Relaxed surfaces of SnAsGe6 (P-3m1)

Miller indices refer to the conventional cell with roughly a = 4.1 Å, c = 27.0 Å. A slab's termination, or an adsorbate's site, needn't be the most stable one. Unless it was free, the lattice is the bulk crystal's, which may come from another functional.

A (0001) slab (2 As, 12 Ge and 2 Sn atoms), relaxed in r2SCAN:
16
Lattice="4.0655 0 0 -2.0328 3.5209 0 0 0 38.8875" pbc="T T F"
Sn 0 2.347 7.129
As 0 0 8.464
Ge 0 0 10.898
Ge 2.033 1.174 11.686
Ge 2.033 1.174 14.148
Ge 0 2.347 14.952
Ge 0 2.347 17.412
Ge 0 0 18.214
Ge 0 0 20.674
Ge 2.033 1.174 21.476
Ge 2.033 1.174 23.936
Ge 0 2.347 24.74
Ge 0 2.347 27.201
Ge 0 0 27.989
As 0 0 30.424
Sn 2.033 1.174 31.758
